Relaxed crystal structures

Zr8N5 (P-4m2), relaxed in r2SCAN:
{"group": "P-4m2", "cell": {"a": 4.564, "c": 9.342}, "sites": [["Zr", "2e", 0, 0, 0.2421], ["Zr", "2f", 0.5, 0.5, 0.2561], ["Zr", "2g", 0, 0.5, 0.0135], ["Zr", "2g", 0, 0.5, 0.4858], ["N", "1a", 0, 0, 0], ["N", "1b", 0.5, 0.5, 0], ["N", "1c", 0.5, 0.5, 0.5], ["N", "2g", 0, 0.5, 0.2469]]}

Zr7N8 (P-1), relaxed in r2SCAN:
{"group": "P-1", "cell": {"a": 5.576, "b": 5.594, "c": 6.462, "alpha": 89.96, "beta": 106.94, "gamma": 99.75}, "sites": [["Zr", "1a", 0, 0, 0], ["Zr", "2i", 0.0051, 0.4983, 0.2576], ["Zr", "2i", 0.4789, 0.2492, 0.8664], ["Zr", "2i", 0.4931, 0.2361, 0.3766], ["N", "2i", 0.2492, 0.3765, 0.0651], ["N", "2i", 0.2594, 0.393, 0.5634], ["N", "2i", 0.2613, 0.8646, 0.3042], ["N", "2i", 0.2634, 0.8689, 0.8275]]}
